Relaxed point defects in Bi2GeSe4 (R3m)

Each is one defect in a periodic cell, named by the atoms that it adds and removes. Nearby atoms may have rearranged, and its site needn't be the most stable one. Unless it was free, the lattice is the bulk crystal's, which may come from another functional.

One interstitial Ge atom (Bi14Ge8Se28, charge +2), relaxed in HSE06:
50
Lattice="-10.1702 3.523 0 -2.034 10.5691 0 -2.034 -1.1743 -13.3319" pbc="T T T"
Se -4.061 0.048 -11.539
Se -10.148 3.528 -11.475
Se -6.093 3.541 -11.498
Se -12.213 7.052 -11.499
Se -8.158 7.053 -11.536
Se -4.04 7.062 -11.513
Se -10.159 10.562 -11.476
Bi -6.092 8.254 -9.757
Bi -6.098 1.237 -9.544
Bi -2.024 1.225 -9.472
Bi -8.17 4.688 -9.519
Bi -4.015 4.704 -9.502
Bi -10.181 8.212 -9.498
Bi -12.15 11.745 -9.507
Se -6.097 5.964 -8.064
Se -8.066 9.407 -8.061
Se -8.099 2.369 -7.951
Se -4.096 9.377 -8.034
Se -4.058 2.372 -7.946
Se -10.152 5.877 -7.922
Se -12.17 9.411 -7.939
Ge -6.124 8.187 -6.261
Se -6.104 3.399 -5.024
Se -10.088 3.543 -5.045
Se -2.06 3.488 -5.016
Se -10.277 10.581 -5.024
Se -8.021 7.107 -4.828
Se -4.239 7.065 -4.785
Se -6.103 10.365 -4.777
Ge -1.857 1.193 -3.78
Ge -4.104 4.512 -3.768
Ge -8.047 4.565 -3.788
Ge -10.286 8.303 -3.794
Ge -8.278 11.681 -3.774
Ge -12.196 11.832 -3.782
Ge -6.121 8.181 -3.322
Se -4.097 2.392 -1.672
Se -10.225 5.878 -1.686
Se -2.032 5.893 -1.69
Se -10.169 12.931 -1.67
Se -6.11 5.852 -1.585
Se -8.163 9.387 -1.61
Se -4.052 9.425 -1.61
Bi -2.049 3.558 -0.098
Bi -10.181 10.572 -0.054
Bi -6.104 10.599 -0.05
Bi -6.1 3.515 -0.001
Bi -10.149 3.569 -0.042
Bi -8.168 7.04 -0.032
Bi -4.059 7.052 -0.034

One interstitial Ge atom (Bi14Ge8Se28, charge +1, atomic moments summing to 0.6 μB), loosely relaxed in HSE06:
50
Lattice="-10.1702 3.523 0 -2.034 10.5691 0 -2.034 -1.1743 -13.3319" pbc="T T T"
Bi -8.134 2.334 -13.326
Se -4.048 0.065 -11.544
Se -10.154 3.54 -11.472
Se -6.105 3.536 -11.499
Se -4.046 7.05 -11.526
Se -12.217 7.062 -11.487
Se -8.166 7.063 -11.545
Se -10.173 10.541 -11.479
Bi -6.094 8.25 -9.773
Bi -6.098 1.247 -9.543
Bi -2.028 1.215 -9.492
Bi -8.177 4.691 -9.535
Bi -4.024 4.719 -9.493
Bi -10.176 8.204 -9.492
Bi -12.157 11.744 -9.508
Se -6.099 5.984 -8.062
Se -8.068 9.406 -8.071
Se -8.104 2.384 -7.966
Se -4.07 2.371 -7.962
Se -4.104 9.386 -8.042
Se -10.161 5.873 -7.933
Se -12.179 9.425 -7.948
Ge -6.138 8.188 -6.288
Se -6.098 3.404 -5.001
Se -10.087 3.536 -5.026
Se -2.042 3.477 -5.013
Se -10.257 10.573 -5.01
Se -8.011 7.105 -4.819
Se -4.244 7.065 -4.777
Se -6.093 10.359 -4.768
Ge -1.853 1.198 -3.761
Ge -4.093 4.513 -3.764
Ge -8.052 4.57 -3.771
Ge -10.278 8.295 -3.787
Ge -8.262 11.678 -3.761
Ge -12.189 11.834 -3.768
Ge -6.113 8.188 -3.31
Se -4.092 2.404 -1.667
Se -10.223 5.874 -1.68
Se -2.023 5.888 -1.691
Se -10.17 12.904 -1.688
Se -6.128 5.827 -1.581
Se -8.144 9.401 -1.597
Se -4.043 9.416 -1.61
Bi -10.145 3.55 -0.062
Bi -2.049 3.569 -0.084
Bi -4.067 7.041 -0.06
Bi -6.1 10.609 -0.054
Bi -8.172 7.044 -0.042
Bi -10.189 10.58 -0.046

One interstitial Ge atom (Bi14Ge8Se28), relaxed in HSE06:
50
Lattice="-10.1702 3.523 0 -2.034 10.5691 0 -2.034 -1.1743 -13.3319" pbc="T T T"
Se -8.071 7.099 -11.665
Se -4.02 -0.041 -11.616
Se -10.131 3.521 -11.618
Se -6.108 3.473 -11.618
Se -12.131 7.053 -11.615
Se -10.087 10.516 -11.625
Se -4.136 7.1 -11.531
Bi -2.016 1.132 -9.655
Bi -4.024 4.664 -9.721
Bi -8.11 4.756 -9.699
Ge -5.904 8.152 -9.734
Bi -12.109 11.724 -9.726
Bi -6.055 1.168 -9.63
Bi -10.116 8.209 -9.628
Se -8.079 2.442 -8.173
Se -5.995 5.917 -8.232
Se -12.225 9.345 -8.172
Se -3.979 9.294 -8.228
Se -4.019 2.332 -8.096
Se -10.133 5.854 -8.088
Se -8.969 9.905 -7.701
Bi -6.717 8.595 -6.922
Se -6.099 3.403 -5.119
Se -10.098 3.475 -5.087
Se -1.985 3.51 -5.119
Se -4.144 7.046 -4.999
Se -8.087 7.04 -4.947
Se -6.083 10.484 -4.899
Se -10.273 10.576 -4.918
Ge -1.811 1.233 -3.878
Ge -8.063 4.472 -3.871
Ge -4.055 4.601 -3.898
Ge -10.252 8.242 -3.803
Ge -12.273 11.731 -3.773
Ge -8.229 11.746 -3.781
Ge -6.053 8.137 -3.61
Se -4.047 2.383 -1.774
Se -10.175 5.854 -1.764
Se -1.998 5.863 -1.756
Se -4.025 9.37 -1.758
Se -10.16 12.953 -1.83
Se -6.068 5.847 -1.736
Se -8.127 9.395 -1.719
Bi -6.057 3.499 -0.164
Bi -4.012 7.03 -0.151
Bi -6.083 10.56 -0.165
Bi -10.136 3.517 -0.149
Bi -1.988 3.457 -0.122
Bi -8.074 7.072 -0.13
Bi -10.237 10.619 -0.123

One interstitial Bi atom (Bi15Ge7Se28, charge +3), relaxed in r2SCAN+rVV10:
50
Lattice="-10.1702 3.523 0 -2.034 10.5691 0 -2.034 -1.1743 -13.3319" pbc="T T T"
Bi -8.135 2.325 -13.312
Se -4.054 0.065 -11.54
Se -10.162 3.511 -11.457
Se -6.095 3.552 -11.491
Se -12.217 7.05 -11.477
Se -8.177 7.05 -11.537
Se -4.021 7.053 -11.512
Se -10.152 10.552 -11.465
Bi -6.091 8.253 -9.87
Bi -6.087 1.293 -9.551
Bi -2.044 1.242 -9.459
Bi -8.224 4.676 -9.512
Bi -3.987 4.7 -9.491
Bi -10.202 8.183 -9.483
Bi -12.113 11.697 -9.503
Se -6.105 5.91 -8.102
Se -8.093 9.44 -8.105
Se -4.042 9.383 -8.059
Se -8.1 2.365 -7.918
Se -4.06 2.373 -7.896
Se -10.161 5.877 -7.87
Se -12.173 9.398 -7.881
Bi -6.118 8.215 -6.305
Se -6.105 3.405 -5.079
Se -10.076 3.537 -5.112
Se -2.05 3.497 -5.08
Se -10.263 10.595 -5.087
Se -4.166 6.995 -4.676
Se -8.125 7.076 -4.713
Se -6.089 10.474 -4.65
Ge -1.794 1.228 -3.808
Ge -4.091 4.437 -3.78
Ge -8.053 4.516 -3.803
Ge -10.353 8.349 -3.793
Ge -8.318 11.728 -3.781
Ge -12.141 11.849 -3.801
Ge -6.118 8.172 -3.194
Se -4.102 2.395 -1.691
Se -10.229 5.873 -1.715
Se -2.035 5.906 -1.718
Se -10.169 12.936 -1.692
Se -6.11 5.85 -1.594
Se -8.159 9.381 -1.623
Se -4.05 9.423 -1.631
Bi -2.058 3.566 -0.119
Bi -10.188 10.581 -0.064
Bi -6.106 10.603 -0.058
Bi -10.148 3.574 -0.043
Bi -8.181 7.015 -0.046
Bi -4.048 7.052 -0.038

One interstitial Bi atom (Bi15Ge7Se28, charge +1), relaxed in r2SCAN+rVV10:
50
Lattice="-10.1702 3.523 0 -2.034 10.5691 0 -2.034 -1.1743 -13.3319" pbc="T T T"
Se -4.063 7.061 -11.567
Se -10.078 10.482 -11.6
Se -4.004 -0.079 -11.511
Se -10.146 3.505 -11.516
Se -6.091 3.484 -11.513
Se -12.235 6.967 -11.507
Se -8.057 7.017 -11.504
Bi -12.148 11.701 -9.717
Bi -6.034 1.116 -9.596
Bi -4.081 4.692 -9.566
Bi -10.143 8.129 -9.592
Bi -2.006 1.118 -9.454
Bi -8.093 4.676 -9.496
Bi -6.04 8.212 -9.434
Se -8.025 2.285 -8.031
Se -4.058 2.397 -8.019
Se -12.147 9.31 -8.039
Se -8.2 9.319 -8.008
Se -10.131 5.827 -7.926
Se -6.062 5.841 -7.904
Se -4.948 9.908 -7.474
Bi -12.859 12.071 -6.745
Se -6.059 3.435 -5.053
Se -2.062 3.356 -5.082
Se -8.094 7.03 -5.101
Se -10.266 10.549 -4.952
Se -10.181 3.446 -4.78
Se -4.103 6.999 -4.818
Se -6.236 10.577 -4.803
Ge -10.185 8.084 -3.865
Ge -4.008 4.424 -3.818
Ge -7.935 4.742 -3.846
Ge -2.146 1.168 -3.671
Ge -6.243 8.229 -3.709
Ge -8.266 11.73 -3.705
Ge -12.153 11.621 -3.489
Se -4.073 2.35 -1.741
Se -6.147 5.831 -1.707
Se -2.017 5.805 -1.68
Se -10.164 5.898 -1.707
Se -4.008 9.324 -1.69
Se -8.134 9.367 -1.709
Se -10.141 12.868 -1.703
Bi -6.088 3.496 -0.057
Bi -2.015 3.463 -0.056
Bi -8.127 7.023 -0.066
Bi -4.057 7.003 -0.098
Bi -10.153 10.507 -0.057
Bi -6.098 10.537 -0.07
Bi -12.185 14.07 -0.101

One interstitial Bi atom (Bi15Ge7Se28, charge +3), relaxed in HSE06:
50
Lattice="-10.1702 3.523 0 -2.034 10.5691 0 -2.034 -1.1743 -13.3319" pbc="T T T"
Bi -8.13 2.33 -13.309
Se -4.057 0.057 -11.551
Se -10.161 3.515 -11.481
Se -6.093 3.548 -11.51
Se -12.213 7.053 -11.497
Se -8.165 7.059 -11.547
Se -4.025 7.055 -11.526
Se -10.154 10.563 -11.484
Bi -6.088 8.257 -9.864
Bi -6.09 1.297 -9.575
Bi -2.043 1.253 -9.491
Bi -8.217 4.678 -9.546
Bi -3.98 4.704 -9.526
Bi -10.201 8.187 -9.517
Bi -12.114 11.711 -9.526
Se -6.106 5.915 -8.152
Se -8.088 9.437 -8.152
Se -4.053 9.39 -8.105
Se -8.096 2.376 -7.965
Se -4.057 2.39 -7.953
Se -10.165 5.877 -7.931
Se -12.161 9.401 -7.94
Bi -6.122 8.211 -6.292
Se -10.074 3.533 -5.057
Se -6.105 3.387 -5.029
Se -2.056 3.483 -5.024
Se -10.275 10.59 -5.028
Se -4.192 7.01 -4.663
Se -8.096 7.079 -4.702
Se -6.098 10.45 -4.636
Ge -1.803 1.213 -3.765
Ge -8.05 4.51 -3.768
Ge -10.346 8.333 -3.764
Ge -12.155 11.846 -3.762
Ge -4.099 4.44 -3.748
Ge -8.32 11.713 -3.743
Ge -6.121 8.169 -3.195
Se -4.097 2.398 -1.67
Se -10.219 5.877 -1.69
Se -2.036 5.9 -1.693
Se -10.169 12.928 -1.66
Se -6.112 5.851 -1.579
Se -8.162 9.382 -1.607
Se -4.054 9.422 -1.614
Bi -2.054 3.565 -0.113
Bi -10.186 10.577 -0.059
Bi -6.103 10.601 -0.057
Bi -10.152 3.574 -0.044
Bi -8.171 7.026 -0.038
Bi -4.057 7.056 -0.037

One interstitial Bi atom (Bi15Ge7Se28, charge +1), relaxed in HSE06:
50
Lattice="-10.1702 3.523 0 -2.034 10.5691 0 -2.034 -1.1743 -13.3319" pbc="T T T"
Se -4.054 7.061 -11.575
Se -10.067 10.485 -11.618
Se -4.007 -0.072 -11.525
Se -10.147 3.495 -11.528
Se -6.092 3.486 -11.526
Se -12.231 6.973 -11.515
Se -8.058 7.019 -11.52
Bi -12.127 11.694 -9.721
Bi -6.036 1.134 -9.624
Bi -4.08 4.703 -9.598
Bi -10.139 8.142 -9.623
Bi -2.012 1.133 -9.485
Bi -8.105 4.678 -9.538
Bi -6.056 8.223 -9.466
Se -8.026 2.292 -8.077
Se -4.049 2.401 -8.067
Se -12.145 9.313 -8.087
Se -8.19 9.329 -8.057
Se -10.128 5.849 -7.988
Se -6.075 5.841 -7.97
Se -4.934 9.911 -7.517
Bi -12.861 12.066 -6.726
Se -6.061 3.43 -4.998
Se -2.065 3.355 -5.03
Se -8.103 7.012 -5.035
Se -10.27 10.54 -4.914
Se -10.198 3.428 -4.773
Se -4.082 7.009 -4.812
Se -6.224 10.555 -4.8
Ge -4.016 4.428 -3.784
Ge -7.947 4.723 -3.804
Ge -10.188 8.089 -3.817
Ge -2.159 1.155 -3.656
Ge -6.234 8.225 -3.688
Ge -8.245 11.706 -3.687
Ge -12.16 11.617 -3.486
Se -4.08 2.345 -1.703
Se -6.136 5.835 -1.679
Se -2.015 5.806 -1.66
Se -10.164 5.892 -1.683
Se -4.006 9.32 -1.672
Se -8.138 9.364 -1.674
Se -10.144 12.866 -1.679
Bi -6.093 3.501 -0.055
Bi -2.014 3.466 -0.052
Bi -8.128 7.019 -0.064
Bi -4.051 7.017 -0.091
Bi -10.158 10.519 -0.053
Bi -6.107 10.537 -0.059
Bi -12.19 14.059 -0.092

One interstitial Bi atom (Bi15Ge7Se28, charge +2, atomic moments summing to 0.6 μB), loosely relaxed in HSE06:
50
Lattice="-10.1702 3.523 0 -2.034 10.5691 0 -2.034 -1.1743 -13.3319" pbc="T T T"
Bi -8.145 2.321 -13.324
Se -4.035 0.082 -11.549
Se -10.161 3.521 -11.477
Se -6.101 3.548 -11.514
Se -4.046 7.042 -11.545
Se -12.215 7.069 -11.482
Se -8.187 7.051 -11.549
Se -10.162 10.551 -11.487
Bi -6.109 8.259 -9.868
Bi -6.087 1.302 -9.576
Bi -2.039 1.25 -9.484
Bi -8.221 4.681 -9.543
Bi -3.998 4.711 -9.522
Bi -10.205 8.178 -9.509
Bi -12.13 11.705 -9.533
Se -6.109 5.949 -8.131
Se -8.074 9.445 -8.127
Se -4.067 9.391 -8.097
Se -8.121 2.365 -7.976
Se -4.074 2.385 -7.947
Se -10.153 5.889 -7.915
Se -12.181 9.415 -7.938
Bi -6.15 8.229 -6.307
Se -6.091 3.387 -5.02
Se -10.079 3.517 -5.043
Se -2.02 3.49 -5.026
Se -10.242 10.58 -5.028
Se -4.205 7.006 -4.666
Se -8.079 7.078 -4.688
Se -6.07 10.44 -4.615
Ge -1.799 1.226 -3.757
Ge -4.085 4.447 -3.751
Ge -8.051 4.507 -3.769
Ge -10.324 8.337 -3.759
Ge -12.139 11.84 -3.756
Ge -8.296 11.712 -3.734
Ge -6.099 8.175 -3.179
Se -4.095 2.393 -1.669
Se -10.23 5.862 -1.702
Se -2.033 5.907 -1.696
Se -10.18 12.91 -1.702
Se -6.145 5.821 -1.586
Se -8.143 9.395 -1.595
Se -4.031 9.409 -1.619
Bi -10.138 3.568 -0.061
Bi -2.051 3.577 -0.114
Bi -8.181 7.03 -0.056
Bi -4.081 7.04 -0.064
Bi -10.192 10.577 -0.064
Bi -6.088 10.606 -0.066

One Ge vacancy (Bi14Ge6Se28, charge -2), loosely relaxed in r2SCAN+rVV10:
48
Lattice="-10.1702 3.523 0 -2.034 10.5691 0 -2.034 -1.1743 -13.3319" pbc="T T T"
Se -4.067 0.018 -11.426
Se -10.195 3.527 -11.424
Se -6.109 3.534 -11.429
Se -8.119 7.041 -11.427
Se -12.2 7.055 -11.416
Se -4.049 7.057 -11.441
Se -10.166 10.571 -11.415
Bi -6.081 1.189 -9.424
Bi -2.026 1.183 -9.416
Bi -8.124 4.712 -9.414
Bi -4.071 4.711 -9.435
Bi -10.169 8.224 -9.426
Bi -6.095 8.237 -9.438
Bi -12.203 11.738 -9.416
Se -8.116 2.345 -7.85
Se -4.055 2.363 -7.832
Se -10.141 5.863 -7.831
Se -6.088 5.904 -7.848
Se -12.179 9.376 -7.843
Se -8.104 9.4 -7.849
Se -4.056 9.389 -7.844
Se -6.156 10.862 -5.217
Se -10.263 3.392 -5.057
Se -6.184 3.633 -5.084
Se -8.322 6.865 -5.103
Se -3.848 6.93 -5.09
Se -10.043 10.481 -5.085
Se -2.04 3.477 -5.015
Ge -2.167 1.131 -3.919
Ge -8.284 4.691 -3.899
Ge -4.027 4.758 -3.893
Ge -10.095 8.076 -3.881
Ge -12.125 11.54 -3.916
Ge -8.045 11.838 -3.944
Se -4.123 9.42 -1.666
Se -4.089 2.376 -1.622
Se -10.175 5.901 -1.618
Se -6.119 5.904 -1.633
Se -2.046 5.918 -1.635
Se -8.119 9.407 -1.637
Se -10.188 12.935 -1.608
Bi -6.115 3.56 -0.015
Bi -2.035 3.556 -0.035
Bi -8.134 7.068 -0.015
Bi -4.082 7.075 -0.034
Bi -10.153 10.592 -0.02
Bi -6.097 10.588 -0.029
Bi -2.064 10.566 -0.032

One Ge vacancy (Bi14Ge6Se28), relaxed in r2SCAN+rVV10:
48
Lattice="-10.1702 3.523 0 -2.034 10.5691 0 -2.034 -1.1743 -13.3319" pbc="T T T"
Se -4.066 7.05 -11.452
Se -4.075 0.015 -11.431
Se -10.191 3.542 -11.415
Se -6.094 3.503 -11.423
Se -8.107 7.042 -11.422
Se -12.195 7.058 -11.423
Se -10.172 10.584 -11.411
Bi -6.08 1.183 -9.429
Bi -2.027 1.198 -9.419
Bi -8.128 4.699 -9.439
Bi -4.05 4.711 -9.441
Bi -10.163 8.236 -9.441
Bi -6.082 8.236 -9.429
Bi -12.2 11.748 -9.427
Se -8.122 2.335 -7.872
Se -4.065 2.401 -7.851
Se -10.145 5.866 -7.865
Se -6.079 5.91 -7.86
Se -12.159 9.392 -7.86
Se -8.11 9.377 -7.852
Se -4.048 9.421 -7.837
Se -10.219 3.368 -5.106
Se -8.272 6.814 -5.078
Se -10.015 10.391 -5.087
Se -6.198 10.871 -5.086
Se -2.032 3.52 -5.039
Se -6.251 3.633 -5.041
Se -3.83 7.01 -5.008
Ge -8.315 4.623 -4.087
Ge -2.201 1.218 -3.855
Ge -10.113 8.042 -3.868
Ge -12.06 11.548 -3.924
Ge -8.108 11.821 -3.879
Ge -3.953 4.849 -3.812
Se -4.091 2.359 -1.622
Se -10.161 5.872 -1.626
Se -6.142 5.878 -1.639
Se -2.042 5.895 -1.64
Se -8.14 9.4 -1.643
Se -4.11 9.389 -1.646
Se -10.199 12.939 -1.613
Bi -2.028 3.523 -0.027
Bi -6.137 3.569 -0.014
Bi -8.134 7.064 -0.022
Bi -4.1 7.054 -0.031
Bi -10.135 10.584 -0.014
Bi -6.103 10.561 -0.026
Bi -2.065 10.55 -0.021

One Ge vacancy (Bi14Ge6Se28, charge -1, atomic moments summing to 0.7 μB), relaxed in r2SCAN+rVV10:
48
Lattice="-10.1702 3.523 0 -2.034 10.5691 0 -2.034 -1.1743 -13.3319" pbc="T T T"
Se -4.071 0.024 -11.435
Se -10.19 3.533 -11.426
Se -6.102 3.523 -11.432
Se -8.113 7.042 -11.439
Se -12.2 7.055 -11.42
Se -4.059 7.06 -11.441
Se -10.165 10.573 -11.421
Bi -6.081 1.187 -9.433
Bi -2.027 1.192 -9.424
Bi -8.124 4.712 -9.433
Bi -4.064 4.708 -9.439
Bi -10.167 8.231 -9.436
Bi -6.098 8.244 -9.437
Bi -12.202 11.744 -9.426
Se -8.112 2.348 -7.87
Se -10.139 5.867 -7.852
Se -6.083 5.912 -7.859
Se -12.174 9.385 -7.858
Se -4.056 9.401 -7.851
Se -4.06 2.376 -7.847
Se -8.112 9.404 -7.848
Se -6.15 10.848 -5.18
Se -10.221 3.36 -5.095
Se -6.164 3.647 -5.088
Se -8.303 6.857 -5.11
Se -3.812 6.935 -5.112
Se -10.017 10.465 -5.1
Se -2.027 3.476 -5.035
Ge -12.09 11.541 -3.971
Ge -2.146 1.135 -3.923
Ge -8.263 4.68 -3.947
Ge -3.991 4.779 -3.892
Ge -10.095 8.063 -3.895
Ge -8.032 11.849 -3.94
Se -4.118 9.399 -1.667
Se -4.088 2.366 -1.633
Se -10.173 5.89 -1.627
Se -6.126 5.901 -1.644
Se -2.044 5.905 -1.641
Se -8.123 9.401 -1.645
Se -10.193 12.929 -1.616
Bi -2.03 3.546 -0.039
Bi -6.119 3.561 -0.024
Bi -8.142 7.067 -0.021
Bi -4.083 7.062 -0.036
Bi -10.149 10.58 -0.024
Bi -6.097 10.58 -0.032
Bi -2.069 10.559 -0.027

One Ge vacancy (Bi14Ge6Se28, charge +2), loosely relaxed in r2SCAN+rVV10:
48
Lattice="-10.1702 3.523 0 -2.034 10.5691 0 -2.034 -1.1743 -13.3319" pbc="T T T"
Bi -4.11 2.339 -13.322
Se -4.062 -0.023 -11.465
Se -10.172 3.511 -11.465
Se -6.106 3.497 -11.451
Se -8.133 7.051 -11.484
Se -4.073 7.068 -11.477
Se -12.224 7.043 -11.449
Se -10.161 10.55 -11.432
Bi -6.085 1.175 -9.462
Bi -2.019 1.191 -9.465
Bi -8.133 4.721 -9.457
Bi -4.034 4.703 -9.454
Bi -12.193 11.748 -9.486
Bi -10.159 8.234 -9.428
Bi -6.089 8.231 -9.435
Se -8.115 2.374 -7.921
Se -4.032 2.378 -7.895
Se -10.167 5.843 -7.866
Se -6.07 5.888 -7.87
Se -12.163 9.405 -7.878
Se -8.12 9.392 -7.858
Se -4.051 9.401 -7.87
Se -10.369 3.48 -5.098
Se -3.619 6.968 -5.099
Se -1.995 3.409 -4.993
Se -10.125 10.821 -4.95
Se -6.061 3.759 -4.891
Se -8.235 6.757 -4.923
Se -6.346 10.641 -4.834
Ge -8.137 12.028 -4.59
Ge -12.181 11.884 -3.949
Ge -8.416 4.643 -3.802
Ge -2.256 1.21 -3.699
Ge -3.641 4.864 -3.747
Ge -10.056 7.804 -3.669
Se -10.205 5.907 -1.676
Se -4.092 9.346 -1.661
Se -10.214 12.882 -1.656
Se -4.093 2.359 -1.648
Se -6.148 5.862 -1.646
Se -2.047 5.864 -1.622
Se -8.139 9.386 -1.649
Bi -6.144 3.566 -0.038
Bi -4.1 7.037 -0.014
Bi -8.137 7.083 -0.021
Bi -2.077 10.502 -0.01
Bi -10.121 10.555 -0.028
Bi -6.105 10.555 -0.042

One Ge vacancy (Bi14Ge6Se28, charge +1, atomic moments summing to 0.7 μB), loosely relaxed in r2SCAN+rVV10:
48
Lattice="-10.1702 3.523 0 -2.034 10.5691 0 -2.034 -1.1743 -13.3319" pbc="T T T"
Se -12.205 7.061 -11.452
Se -4.061 7.055 -11.468
Se -4.063 -0.007 -11.446
Se -10.186 3.537 -11.431
Se -6.085 3.492 -11.428
Se -8.104 7.039 -11.434
Se -10.176 10.578 -11.415
Bi -4.046 4.721 -9.463
Bi -6.076 1.181 -9.432
Bi -2.018 1.201 -9.428
Bi -8.123 4.696 -9.442
Bi -10.156 8.238 -9.44
Bi -6.076 8.233 -9.424
Bi -12.193 11.751 -9.437
Se -8.118 2.332 -7.884
Se -4.051 2.417 -7.875
Se -10.14 5.859 -7.872
Se -6.068 5.893 -7.864
Se -12.146 9.398 -7.875
Se -8.105 9.368 -7.856
Se -4.051 9.427 -7.838
Se -10.291 3.395 -5.114
Se -6.229 10.878 -5.062
Se -1.982 3.533 -5.023
Se -6.292 3.597 -4.976
Se -8.239 6.764 -5.026
Se -3.808 7.008 -5.011
Se -10.039 10.461 -5.02
Ge -8.396 4.592 -4.052
Ge -8.149 11.847 -4.014
Ge -12.119 11.615 -3.872
Ge -2.2 1.253 -3.819
Ge -3.865 4.879 -3.776
Ge -10.079 8.008 -3.823
Se -4.109 2.347 -1.638
Se -10.168 5.872 -1.637
Se -6.139 5.88 -1.64
Se -2.043 5.878 -1.645
Se -8.135 9.398 -1.649
Se -4.111 9.376 -1.643
Se -10.179 12.944 -1.638
Bi -2.043 3.508 -0.029
Bi -6.134 3.571 -0.026
Bi -4.1 7.049 -0.022
Bi -8.131 7.059 -0.02
Bi -2.065 10.535 -0.019
Bi -10.126 10.583 -0.025
Bi -6.103 10.555 -0.026

One Ge vacancy (Bi14Ge6Se28, charge +2), relaxed in HSE06:
48
Lattice="-10.1702 3.523 0 -2.034 10.5691 0 -2.034 -1.1743 -13.3319" pbc="T T T"
Bi -12.2 9.371 -13.313
Bi -8.151 9.358 -13.311
Se -4.09 0.018 -11.48
Se -10.181 3.512 -11.512
Se -6.133 3.539 -11.521
Se -12.224 7.069 -11.488
Se -8.165 7.111 -11.489
Se -10.191 10.597 -11.484
Se -4.112 7.067 -11.444
Bi -6.112 1.203 -9.487
Bi -2.045 1.193 -9.488
Bi -8.145 4.719 -9.463
Bi -4.071 4.742 -9.462
Bi -10.178 8.275 -9.487
Bi -6.099 8.252 -9.476
Bi -12.217 11.766 -9.488
Se -8.138 2.389 -7.94
Se -4.057 2.362 -7.948
Se -10.164 5.909 -7.948
Se -6.104 5.893 -7.917
Se -12.231 9.435 -7.914
Se -8.152 9.436 -7.949
Se -4.058 9.431 -7.935
Se -8.248 7.184 -5.1
Se -6.24 10.476 -5.116
Se -9.913 3.515 -4.978
Se -10.142 10.612 -4.955
Se -5.97 3.272 -4.927
Se -1.974 3.314 -4.915
Se -6.348 8.293 -4.206
Ge -7.912 4.587 -3.758
Ge -1.79 1.039 -3.747
Ge -10.181 8.246 -3.709
Ge -8.098 11.579 -3.704
Ge -11.855 11.899 -3.654
Ge -3.971 4.229 -3.646
Se -4.074 2.428 -1.689
Se -10.252 12.938 -1.703
Se -10.206 5.87 -1.648
Se -6.126 5.902 -1.619
Se -2.057 5.902 -1.627
Se -8.204 9.401 -1.577
Se -4.144 9.409 -1.634
Bi -6.085 3.605 -0.004
Bi -2.03 3.562 -0.033
Bi -8.147 7.038 -0.02
Bi -4.055 7.067 -0.046
Bi -2.098 10.569 -0.035

One Ge vacancy (Bi14Ge6Se28, charge +1, atomic moments summing to 0.7 μB), loosely relaxed in HSE06:
48
Lattice="-10.1702 3.523 0 -2.034 10.5691 0 -2.034 -1.1743 -13.3319" pbc="T T T"
Bi -12.123 9.435 -13.32
Se -4.052 0.003 -11.466
Se -10.164 3.55 -11.462
Se -12.191 7.067 -11.476
Se -8.1 7.053 -11.47
Se -4.047 7.061 -11.485
Se -6.066 3.516 -11.439
Se -10.152 10.58 -11.445
Bi -6.049 1.2 -9.471
Bi -2.003 1.211 -9.48
Bi -8.109 4.711 -9.481
Bi -4.036 4.721 -9.497
Bi -6.064 8.237 -9.471
Bi -10.149 8.259 -9.478
Bi -12.18 11.762 -9.485
Se -8.1 2.343 -7.951
Se -4.019 2.408 -7.925
Se -10.133 5.889 -7.938
Se -6.055 5.896 -7.928
Se -12.138 9.423 -7.931
Se -8.085 9.389 -7.928
Se -4.034 9.439 -7.921
Se -10.389 3.36 -4.991
Se -3.747 7.004 -4.954
Se -10.094 10.361 -4.979
Se -6.304 10.984 -5.035
Se -1.998 3.553 -4.888
Se -8.202 6.748 -4.897
Se -6.369 3.462 -4.841
Ge -8.448 4.506 -4.629
Ge -8.298 11.669 -3.962
Ge -2.376 1.343 -3.657
Ge -10.129 7.979 -3.674
Ge -12.075 11.519 -3.735
Ge -3.757 4.973 -3.638
Se -4.087 2.365 -1.617
Se -10.168 5.871 -1.616
Se -6.129 5.888 -1.626
Se -2.037 5.87 -1.622
Se -8.124 9.425 -1.628
Se -4.086 9.381 -1.627
Se -10.156 12.947 -1.612
Bi -2.025 3.5 -0.011
Bi -6.133 3.601 -0.023
Bi -8.124 7.07 -0.03
Bi -4.109 7.062 -0.017
Bi -2.056 10.528 -0.021
Bi -6.076 10.568 -0.036

One Ge vacancy (Bi14Ge6Se28), loosely relaxed in HSE06:
48
Lattice="-10.1702 3.523 0 -2.034 10.5691 0 -2.034 -1.1743 -13.3319" pbc="T T T"
Bi -12.162 9.433 -13.316
Se -8.105 7.045 -11.462
Se -4.059 7.046 -11.47
Se -12.182 7.059 -11.452
Se -4.071 0.018 -11.449
Se -10.176 3.543 -11.438
Se -6.079 3.51 -11.438
Se -10.161 10.579 -11.437
Bi -6.062 1.2 -9.468
Bi -2.022 1.211 -9.475
Bi -8.109 4.71 -9.481
Bi -4.049 4.712 -9.488
Bi -6.075 8.24 -9.472
Bi -10.154 8.257 -9.475
Bi -12.193 11.751 -9.467
Se -8.113 2.344 -7.939
Se -4.042 2.393 -7.904
Se -10.139 5.885 -7.937
Se -6.062 5.9 -7.925
Se -12.161 9.406 -7.918
Se -8.09 9.394 -7.921
Se -4.033 9.434 -7.912
Se -6.257 10.979 -5.064
Se -8.253 6.831 -4.979
Se -3.73 7.019 -4.987
Se -10.017 10.295 -4.998
Se -10.268 3.362 -4.94
Se -6.306 3.527 -4.905
Se -2.07 3.558 -4.915
Ge -8.332 4.577 -4.713
Ge -11.98 11.446 -3.785
Ge -2.392 1.329 -3.704
Ge -3.874 4.957 -3.727
Ge -10.176 8.031 -3.73
Ge -8.187 11.643 -3.74
Se -4.076 2.363 -1.614
Se -10.172 5.857 -1.601
Se -6.132 5.877 -1.606
Se -2.04 5.885 -1.624
Se -8.139 9.414 -1.609
Se -4.1 9.391 -1.623
Se -10.188 12.945 -1.587
Bi -2.019 3.515 -0.022
Bi -6.141 3.586 -0.01
Bi -8.141 7.053 -0.025
Bi -4.107 7.066 -0.022
Bi -2.063 10.549 -0.016
Bi -6.085 10.565 -0.027
